Relaxed structures: R-3m PtTe(0001) on Fm-3m NaBr(110)

11 cells of PtTe(0001) on 6 of NaBr(110), with [41-50] along [1-1-1]; the film is strained by +2.5% and −3.9% in the plane and +1.4% along its normal. The learned potential PET-MAD placed the film on the substrate, for up to three pairs of terminations. DFT then relaxed up to 6 Å on each side of the interface, with the rest of the substrate held and the rest of the film rigid, and the same atoms of each slab alone.

The interface (54 Br, 54 Na, 44 Pt and 44 Te atoms), relaxed in r2SCAN+rVV10:
196
Lattice="8.3299 5.8901 0 -8.3299 11.7803 0 0 0 44.8" pbc="T T F"
Br 0.007 2.943 7.106
Br -4.158 8.834 7.106
Br 0.007 8.834 7.106
Br 4.172 8.834 7.106
Br -4.158 14.724 7.106
Br 0.007 14.724 7.106
Na -0.004 5.89 7.334
Na 4.161 5.89 7.334
Na 8.326 5.89 7.334
Na -4.169 11.78 7.334
Na -0.004 11.78 7.334
Na 4.161 11.78 7.334
Na -2.075 2.946 9.138
Na 2.09 2.946 9.138
Na -6.24 8.836 9.138
Na -2.075 8.836 9.138
Na 2.09 8.836 9.138
Na -2.075 14.726 9.138
Br -2.084 5.889 9.266
Br 2.081 5.889 9.266
Br 6.246 5.889 9.266
Br -6.249 11.779 9.266
Br -2.084 11.779 9.266
Br 2.081 11.779 9.266
Br 0.001 2.944 11.299
Na -0.003 5.889 11.35
Na 4.162 5.889 11.35
Na 8.327 5.889 11.35
Br -4.164 8.834 11.299
Br 0.001 8.834 11.299
Br 4.166 8.834 11.299
Na -4.168 11.78 11.35
Na -0.003 11.78 11.35
Na 4.162 11.78 11.35
Br -4.164 14.724 11.299
Br 0.001 14.724 11.299
Na -2.082 2.945 13.402
Na 2.083 2.945 13.402
Br -2.083 5.89 13.402
Br 2.082 5.89 13.402
Br 6.247 5.89 13.402
Na -6.247 8.835 13.402
Na -2.083 8.835 13.402
Na 2.083 8.835 13.402
Br -6.247 11.78 13.402
Br -2.082 11.78 13.402
Br 2.083 11.78 13.402
Na -2.083 14.725 13.402
Na 0 0 15.485
Br 0 2.945 15.485
Br 4.165 2.945 15.485
Na -4.165 5.89 15.485
Na 0 5.89 15.485
Na 4.165 5.89 15.485
Br -4.165 8.835 15.485
Br 0 8.835 15.485
Br 4.165 8.835 15.485
Na -4.165 11.78 15.485
Na 0 11.78 15.485
Br 0 14.725 15.485
Na -2.082 2.945 17.567
Na 2.083 2.945 17.567
Br -2.083 5.89 17.567
Br 2.082 5.89 17.567
Br 6.247 5.89 17.567
Na -6.247 8.835 17.567
Na -2.083 8.835 17.567
Na 2.083 8.835 17.567
Br -6.247 11.78 17.567
Br -2.082 11.78 17.567
Br 2.083 11.78 17.567
Na -2.083 14.725 17.567
Br 0.015 2.945 19.634
Br 4.158 2.942 19.642
Na -4.157 5.889 19.629
Na 0.002 5.892 19.631
Na 4.165 5.889 19.631
Br -4.175 8.832 19.632
Br -0.007 8.834 19.623
Br 4.179 8.834 19.62
Na -8.327 11.776 19.634
Na -4.177 11.775 19.631
Na -0.005 11.78 19.625
Br -0.009 14.724 19.637
Na -2.017 2.929 21.738
Br -2.069 5.886 21.746
Br 2.08 5.877 21.731
Br 6.248 5.875 21.716
Na -2.118 8.842 21.748
Na 2.098 8.833 21.707
Br -6.255 11.776 21.743
Br -2.104 11.789 21.713
Br 2.088 11.788 21.706
Na 2.101 2.932 21.776
Na -2.114 14.724 21.762
Na 2.047 14.731 21.762
Br 4.216 8.813 23.645
Na -0.006 11.791 23.65
Na -4.178 5.912 23.68
Na 0.015 5.865 23.709
Na 4.174 5.88 23.692
Br -4.217 8.858 23.735
Br 0.011 8.882 23.654
Na -4.161 11.784 23.71
Na -0.023 17.64 23.718
Br 0.049 2.874 23.773
Br 4.157 2.951 23.81
Br -0.063 14.713 23.76
Te 2.269 1.687 26.896
Te -0.778 4.41 26.934
Te 3.013 5.457 26.894
Te 6.798 6.512 26.879
Te -6.782 9.723 26.927
Te -3.026 10.804 26.91
Te 0.741 11.871 26.921
Te -2.248 14.537 26.927
Te -3.792 7.019 26.962
Te -0.016 8.082 27.026
Te 3.759 9.197 27.022
Pt 1.443 3.808 28.15
Pt 5.226 4.881 28.15
Pt -7.654 11.846 28.146
Pt 2.205 7.534 28.228
Pt 6.002 8.623 28.169
Pt -4.59 9.164 28.191
Pt -0.832 10.239 28.196
Pt 2.927 11.319 28.228
Pt -3.856 12.924 28.161
Pt -0.047 13.997 28.185
Pt -1.612 6.474 28.261
Pt -5.439 11.291 29.648
Pt -0.107 2.181 29.661
Pt 3.664 3.255 29.653
Pt -3.183 4.825 29.702
Pt 0.627 5.906 29.701
Pt 4.442 6.996 29.683
Pt -2.385 8.618 29.722
Pt 1.378 9.66 29.707
Pt -1.639 12.373 29.67
Pt 2.162 13.45 29.71
Pt -0.89 16.108 29.654
Te 2.094 1.621 30.93
Te 2.854 5.358 30.941
Te 6.65 6.439 30.939
Te -3.231 10.747 30.934
Te 0.569 11.801 30.943
Te -2.467 14.479 30.932
Te 1.311 15.562 30.939
Te -0.959 4.269 30.951
Te -3.963 6.964 30.967
Te -0.189 8.02 30.983
Te 3.578 9.083 30.977
Te 1.311 3.779 33.725
Te 5.098 4.85 33.725
Te -1.718 6.456 33.725
Te 2.069 7.527 33.725
Te 5.855 8.598 33.725
Te -4.747 9.133 33.725
Te -0.96 10.204 33.725
Te 2.826 11.275 33.725
Te -7.776 11.811 33.725
Te -3.99 12.882 33.725
Te -0.203 13.953 33.725
Pt -0.268 2.151 34.996
Pt 3.518 3.222 34.996
Pt -3.297 4.828 34.996
Pt 0.489 5.899 34.996
Pt 4.276 6.97 34.996
Pt -2.54 8.577 34.996
Pt 1.246 9.648 34.996
Pt -5.569 11.254 34.996
Pt -1.782 12.325 34.996
Pt 2.004 13.396 34.996
Pt -1.025 16.073 34.996
Pt 1.954 1.601 36.493
Pt -1.075 4.278 36.493
Pt 2.712 5.349 36.493
Pt 6.498 6.42 36.493
Pt -4.104 6.955 36.493
Pt -0.318 8.026 36.493
Pt 3.469 9.097 36.493
Pt -3.347 10.704 36.493
Pt 0.44 11.775 36.493
Pt -2.589 14.452 36.493
Pt 1.197 15.523 36.493
Te 1.128 3.719 37.75
Te 4.914 4.79 37.75
Te -1.901 6.396 37.75
Te 1.885 7.467 37.75
Te 5.672 8.538 37.75
Te -4.93 9.074 37.75
Te -1.144 10.145 37.75
Te 2.643 11.216 37.75
Te -7.959 11.751 37.75
Te -4.173 12.822 37.75
Te -0.386 13.893 37.75

The strained slab of R-3m PtTe(0001) alone (44 Pt and 44 Te atoms), relaxed in r2SCAN+rVV10:
88
Lattice="8.3299 5.8901 0 -8.3299 11.7803 0 0 0 24" pbc="T T F"
Te 2.264 1.69 6.591
Te -0.765 4.367 6.591
Te 3.021 5.438 6.591
Te 6.807 6.509 6.591
Te -3.795 7.045 6.591
Te -0.008 8.116 6.591
Te 3.778 9.186 6.591
Te -6.824 9.722 6.591
Te -3.037 10.793 6.591
Te 0.749 11.864 6.591
Te -2.28 14.541 6.591
Pt 1.44 3.808 7.85
Pt 5.227 4.879 7.85
Pt -1.589 6.485 7.85
Pt 2.198 7.556 7.85
Pt 5.984 8.627 7.85
Pt -4.618 9.163 7.85
Pt -0.831 10.233 7.85
Pt 2.955 11.304 7.85
Pt -7.647 11.84 7.85
Pt -3.86 12.911 7.85
Pt -0.074 13.982 7.85
Pt -0.127 2.179 9.343
Pt 3.659 3.25 9.343
Pt -3.156 4.856 9.342
Pt 0.63 5.927 9.343
Pt 4.416 6.998 9.342
Pt -2.399 8.604 9.343
Pt 1.387 9.675 9.343
Pt -5.428 11.282 9.343
Pt -1.642 12.353 9.343
Pt 2.145 13.424 9.342
Pt -0.884 16.101 9.342
Te 2.079 1.615 10.609
Te -0.95 4.293 10.609
Te 2.837 5.364 10.609
Te 6.623 6.434 10.609
Te -3.979 6.97 10.609
Te -0.192 8.041 10.609
Te 3.594 9.112 10.609
Te -3.221 10.718 10.609
Te 0.565 11.789 10.609
Te -2.464 14.466 10.609
Te 1.322 15.537 10.609
Te 1.31 3.764 13.372
Te 5.096 4.835 13.372
Te -1.719 6.442 13.372
Te 2.067 7.513 13.372
Te 5.853 8.584 13.372
Te -4.748 9.119 13.372
Te -0.962 10.19 13.372
Te 2.825 11.261 13.372
Te -7.777 11.796 13.372
Te -3.991 12.867 13.372
Te -0.205 13.938 13.372
Pt -0.269 2.137 14.643
Pt 3.517 3.208 14.643
Pt -3.298 4.814 14.643
Pt 0.488 5.885 14.643
Pt 4.274 6.956 14.643
Pt -2.541 8.562 14.643
Pt 1.245 9.633 14.643
Pt -5.57 11.24 14.643
Pt -1.784 12.311 14.643
Pt 2.002 13.382 14.643
Pt -1.027 16.059 14.643
Pt 1.953 1.587 16.14
Pt -1.076 4.264 16.14
Pt 2.71 5.335 16.14
Pt 6.496 6.406 16.14
Pt -4.105 6.941 16.14
Pt -0.319 8.012 16.14
Pt 3.467 9.083 16.14
Pt -3.348 10.69 16.14
Pt 0.438 11.761 16.14
Pt -2.591 14.438 16.14
Pt 1.196 15.509 16.14
Te 1.127 3.705 17.397
Te 4.913 4.776 17.397
Te -1.902 6.382 17.397
Te 1.884 7.453 17.397
Te 5.67 8.524 17.397
Te -4.931 9.06 17.397
Te -1.145 10.13 17.397
Te 2.641 11.201 17.397
Te -7.96 11.737 17.397
Te -4.174 12.808 17.397
Te -0.388 13.879 17.397
